Relaxed structures: Fd-3m Si(111) on R-3m Bi2Te3(0001)

4 cells of Si(111) on 3 of Bi2Te3(0001), with [1-10] along [10-10]; the film is strained by −0.9% and −0.9% in the plane and +0.6% along its normal. The learned potential PET-MAD placed the film on the substrate, for up to three pairs of terminations. DFT then relaxed up to 6 Å on each side of the interface, with the rest of the substrate held and the rest of the film rigid, and the same atoms of each slab alone.

The interface (Bi18H4Si64Te27), relaxed in r2SCAN+rVV10:
113
Lattice="0 7.6092 0 -6.5898 -3.8046 0 0 0 69.12" pbc="T T F"
Te -6.583 -3.8 6.843
Te -4.386 0.005 6.843
Te -2.189 3.81 6.843
Bi -4.386 -2.531 8.55
Bi -6.583 1.273 8.55
Bi -2.19 1.273 8.55
Te -6.586 -1.264 10.614
Te -2.193 -1.264 10.614
Te -4.39 2.54 10.614
Bi -4.393 0 12.651
Bi 0 0 12.651
Bi -2.197 3.805 12.651
Te -4.393 -2.536 14.37
Te -2.197 1.268 14.37
Te 0 5.073 14.37
Te -2.197 -1.268 17.382
Te -4.393 2.536 17.382
Te 0 2.536 17.382
Bi -4.393 0 19.101
Bi 0 0 19.101
Bi -2.197 3.805 19.101
Te -4.393 -2.536 21.14
Te -2.197 1.268 21.14
Te 0 5.073 21.14
Bi -2.197 -1.268 23.178
Bi -4.393 2.536 23.178
Bi 0 2.536 23.178
Te -4.393 0 24.897
Te 0 0 24.897
Te -2.197 3.805 24.897
Te -4.393 -2.536 27.91
Te -2.197 1.268 27.91
Te 0 5.073 27.91
Bi -2.197 -1.268 29.628
Bi -4.393 2.536 29.628
Bi 0 2.536 29.628
Te -2.201 3.805 31.63
Te -0.001 -0.001 31.711
Te -4.393 -0.003 31.793
Bi -4.4 -2.537 33.718
Bi -2.185 1.263 33.715
Bi -0.01 5.071 33.715
Te -6.485 -1.303 35.558
Te -2.217 -1.16 35.555
Te -4.482 2.46 35.551
Si -2.178 3.81 37.774
Si -5.557 -1.884 38.082
Si -2.146 -0.072 38.081
Si -5.416 1.974 38.082
Si -4.372 0.004 38.754
Si -1.176 1.95 38.795
Si -4.289 3.876 38.793
Si -1.066 5.608 38.789
Si -4.375 0.004 41.127
Si -1.113 1.884 41.146
Si -4.376 3.848 41.145
Si -1.042 5.694 41.143
Si -6.57 -0.026 41.937
Si -3.303 1.921 41.937
Si -6.57 3.809 41.94
Si -3.249 5.727 41.936
Si -6.57 0.004 44.292
Si -3.275 1.907 44.292
Si -6.57 3.809 44.292
Si -3.275 5.711 44.292
Si -5.47 -1.898 45.092
Si -2.175 0.004 45.092
Si -5.47 1.906 45.092
Si -2.175 3.808 45.092
Si -5.471 -1.898 47.445
Si -2.176 0.004 47.445
Si -5.471 1.907 47.445
Si -2.176 3.809 47.445
Si -4.372 0.004 48.245
Si -1.077 1.906 48.245
Si -4.372 3.808 48.245
Si -1.077 5.711 48.245
Si -4.373 0.004 50.598
Si -1.078 1.907 50.598
Si -4.373 3.809 50.598
Si -1.078 5.711 50.598
Si -6.568 0.004 51.398
Si -3.273 1.906 51.398
Si -6.568 3.808 51.398
Si -3.273 5.711 51.398
Si -6.57 0.004 53.751
Si -3.275 1.907 53.751
Si -6.57 3.809 53.751
Si -3.275 5.711 53.751
Si -5.47 -1.898 54.551
Si -2.175 0.004 54.551
Si -5.47 1.906 54.551
Si -2.175 3.808 54.551
Si -5.472 -1.9 56.897
Si -2.177 0.002 56.897
Si -5.472 1.905 56.897
Si -2.177 3.807 56.897
Si -4.373 0.003 57.695
Si -1.078 1.905 57.695
Si -4.373 3.808 57.695
Si -1.078 5.71 57.695
Si -4.38 0.004 60.043
Si -1.085 1.907 60.043
Si -4.38 3.809 60.043
Si -1.085 5.711 60.043
Si -6.576 0.004 60.813
Si -3.281 1.907 60.813
Si -6.576 3.809 60.813
Si -3.281 5.711 60.813
H -6.576 0.007 62.307
H -3.281 1.909 62.307
H -6.576 3.811 62.307
H -3.281 5.714 62.307

The strained slab of Fd-3m Si(111) alone (H4Si64), relaxed in r2SCAN+rVV10:
68
Lattice="0 7.6092 0 -6.5898 -3.8046 0 0 0 38.4" pbc="T T F"
Si -5.478 -1.9 7.137
Si -2.183 0.003 7.13
Si -5.478 1.905 7.133
Si -2.182 3.808 7.131
Si -4.378 0.004 7.765
Si -1.085 1.905 7.766
Si -4.378 3.807 7.765
Si -1.085 5.71 7.766
Si -4.379 0.002 10.139
Si -1.084 1.905 10.14
Si -4.379 3.806 10.14
Si -1.084 5.709 10.14
Si -6.576 0.002 10.926
Si -3.28 1.904 10.926
Si -6.576 3.807 10.926
Si -3.281 5.709 10.926
Si -6.58 -0.002 13.287
Si -3.285 1.901 13.287
Si -6.58 3.803 13.287
Si -3.285 5.705 13.287
Si -5.48 -1.904 14.087
Si -2.185 -0.002 14.087
Si -5.48 1.9 14.087
Si -2.185 3.803 14.087
Si -5.481 -1.904 16.44
Si -2.186 -0.002 16.44
Si -5.481 1.901 16.44
Si -2.186 3.803 16.44
Si -4.382 -0.002 17.24
Si -1.087 1.9 17.24
Si -4.382 3.803 17.24
Si -1.087 5.705 17.24
Si -4.383 -0.002 19.593
Si -1.088 1.901 19.593
Si -4.383 3.803 19.593
Si -1.088 5.705 19.593
Si -6.578 -0.002 20.393
Si -3.283 1.9 20.393
Si -6.578 3.803 20.393
Si -3.283 5.705 20.393
Si -6.58 -0.002 22.746
Si -3.285 1.901 22.746
Si -6.58 3.803 22.746
Si -3.285 5.705 22.746
Si -5.48 -1.904 23.546
Si -2.185 -0.002 23.546
Si -5.48 1.9 23.546
Si -2.185 3.803 23.546
Si -5.481 -1.906 25.892
Si -2.187 -0.003 25.892
Si -5.481 1.899 25.892
Si -2.187 3.801 25.892
Si -4.383 -0.003 26.69
Si -1.088 1.9 26.69
Si -4.383 3.802 26.69
Si -1.088 5.704 26.69
Si -4.39 -0.002 29.038
Si -1.095 1.901 29.038
Si -4.39 3.803 29.038
Si -1.095 5.705 29.038
Si -6.586 -0.002 29.807
Si -3.291 1.901 29.807
Si -6.586 3.803 29.807
Si -3.291 5.705 29.807
H -6.586 0.001 31.302
H -3.291 1.903 31.302
H -6.586 3.806 31.302
H -3.291 5.708 31.302
